Relaxed surfaces of Ag2MgGeS4 (I-42m)

Miller indices refer to the conventional cell with roughly a = 5.5 Å, c = 11.9 Å. A slab's termination, or an adsorbate's site, needn't be the most stable one. Unless it was free, the lattice is the bulk crystal's, which may come from another functional.

A (001) slab (6 Ag, 3 Ge, 3 Mg and 12 S atoms), relaxed in r2SCAN:
24
Lattice="5.524 0 0 0 5.524 0 0 0 32.0103" pbc="T T F"
Ag 0 2.762 8.278
S 4.055 1.03 8.775
S 1.469 4.494 8.775
Ge 0 0 10.135
Mg 2.762 2.762 10.092
S 1.239 1.325 11.449
S 4.285 4.199 11.449
Ag 2.762 0 12.996
Ag 0 2.762 13.141
S 4.018 1.465 14.689
S 1.506 4.059 14.689
Mg 0 0 16.005
Ge 2.762 2.762 16.005
S 1.506 1.465 17.321
S 4.018 4.059 17.321
Ag 0 2.762 18.869
Ag 2.762 0 19.014
S 4.285 1.325 20.561
S 1.239 4.199 20.561
Ge 0 0 21.875
Mg 2.762 2.762 21.918
S 1.469 1.03 23.235
S 4.055 4.494 23.235
Ag 0 2.762 23.732

A (001) slab (6 Ag, 3 Ge, 3 Mg and 12 S atoms), relaxed in r2SCAN with the first 12 atoms held:
24
Lattice="5.524 0 0 0 5.524 0 0 0 30.3905" pbc="T T F"
S 1.485 1.485 11.45
S 4.039 4.039 11.45
Ag 2.762 0 13.07
Ag 0 2.762 13.07
S 4.247 1.277 14.69
S 1.277 4.247 14.69
Ge 0 0 16.005
Mg 2.762 2.762 16.005
S 1.277 1.277 17.32
S 4.247 4.247 17.32
Ag 2.762 0 18.94
Ag 0 2.762 18.94
Ag 2.762 0 7.273
Ag 0 2.762 7.273
S 4.053 1.471 8.757
S 1.471 4.053 8.757
Ge 2.762 2.762 10.147
Mg 0 0 10.153
S 4.047 1.477 20.471
S 1.477 4.047 20.471
Mg 0 0 21.899
Ge 2.762 2.762 21.866
S 1.507 1.507 23.127
S 4.017 4.017 23.127

A (101) slab (12 Ag, 6 Ge, 6 Mg and 24 S atoms), relaxed in r2SCAN with the first 22 atoms held:
48
Lattice="7.0509 0 0 -2.7232 10.165 0 0 0 29.395" pbc="T T F"
S 0.094 1.574 11.415
S 2.258 6.656 11.415
Mg 4.887 0.921 12.198
Mg 0 6.004 12.198
S 3.792 3.001 12.982
S -1.095 8.084 12.982
Ag 1.362 2.422 13.448
Ag 3.525 7.505 13.448
S -0.068 4.419 14.102
S 2.096 9.502 14.102
Ge 4.887 3.923 14.697
Ge 0 9.006 14.697
S 1.628 0.695 15.293
S 3.792 5.777 15.293
Ag 6.249 0.342 15.947
Ag 1.362 5.424 15.947
S 4.982 2.495 16.413
S 0.094 7.577 16.413
Mg 2.723 1.842 17.197
Mg 4.887 6.925 17.197
S 1.628 3.923 17.98
S 3.792 9.005 17.98
S 1.276 7.314 7.721
S 5.901 2.365 7.991
Ag -0.766 6.749 8.849
S 1.93 3.74 8.91
Ag 3.577 2.006 9.012
S 4.368 8.399 9.01
Mg 6.211 0.411 9.25
Ge 2.242 7.833 9.53
Ge -0.028 3.225 9.694
S 1.271 9.931 10.234
S -1.254 4.93 10.439
Ag 3.302 4.353 10.89
Ag -1.222 9.461 10.859
Ag -0.858 3.321 18.482
Ag 1.186 8.175 18.618
S 2.777 0.254 19.023
S 4.727 5.478 19.171
Ge 0.665 0.028 19.718
Ge 2.631 4.587 19.853
Mg 3.625 7.578 20.081
Ag 4.287 1.724 20.423
S -0.362 1.801 20.411
S 1.606 6.492 20.54
Ag -0.73 6.932 20.639
S -2.024 8.851 21.492
S 2.9 3.394 21.564

A (105) slab (10 Ag, 5 Ge, 5 Mg and 20 S atoms), relaxed in r2SCAN with the first 17 atoms held:
40
Lattice="5.524 0 0 -2.762 15.0057 0 0 0 26.4557" pbc="T T F"
Mg 0 14.76 10.982
S 1.485 10.528 11.351
Ag 0 5.986 11.522
S 1.277 1.636 11.611
Ge 2.762 12.218 12.062
S 4.039 7.795 12.513
Ag 2.762 3.444 12.602
S 1.485 13.908 12.773
Mg 0 9.676 13.143
S 1.485 5.445 13.512
Ag 0 0.903 13.683
S -1.485 11.557 13.772
Ge 2.762 7.135 14.223
S 4.039 2.712 14.674
Ag 0 13.366 14.763
S 1.485 8.824 14.934
Mg 0 4.593 15.303
S 0.84 3.136 8.113
Ag 2.638 1.651 8.201
S 4.352 0.411 9.188
S 0.925 6.834 9.239
Mg 2.143 4.848 9.341
Ge -0.125 2.247 9.93
Ag -0.113 11.604 10.073
S -1.832 13.139 10.239
S 4.149 3.986 10.609
Ag 2.423 7.759 10.759
S 1.427 0.356 15.665
S 3.925 6.401 15.962
Ag 2.997 10.6 15.979
Ge 2.715 2.06 16.371
Ag -0.412 8.495 16.506
S 1.326 12.492 16.746
S 1.681 3.923 17.061
Mg 2.61 14.561 17.452
Ge -0.447 12.111 17.965
Ag -0.056 2.745 18.082
S -1.22 10.123 18.111
S 3.701 1.219 18.212
S -1.383 13.602 19.128

A (103) slab (8 Ag, 4 Ge, 4 Mg and 16 S atoms), relaxed in r2SCAN with the first 13 atoms held:
32
Lattice="5.524 0 0 -2.762 10.1546 0 0 0 26.7097" pbc="T T F"
S 1.485 6.335 11.063
Ag 2.762 8.483 11.527
S 4.039 0.307 12.11
Mg 0 2.279 12.325
S 4.039 4.251 12.54
Ag 0 6.23 13.123
S -1.277 8.378 13.587
Ge 2.762 0.026 13.922
S 1.485 1.828 14.256
Ag 2.762 3.976 14.72
S 1.277 5.954 15.303
Mg 2.762 7.926 15.518
S 1.277 9.898 15.733
S 1.475 7.305 7.299
S 4.402 0.778 7.579
Ge 2.396 9.008 8.134
S 3.9 4.838 8.82
Ag -0.323 2.708 8.853
Mg -0.053 6.691 9.131
S -1.364 8.862 9.417
Ag 3.056 0.722 9.725
S 1.568 2.684 10.443
Ge 2.786 4.558 10.704
Ag 0.198 1.645 16.601
S 4.21 3.856 16.782
Ge -0.099 5.718 17.08
S -1.125 7.701 17.374
Ag 2.606 0.305 17.534
Mg 2.261 3.404 18.292
Ag 2.649 6.806 18.648
S 1.148 1.455 18.935
S 0.888 5.316 19.051
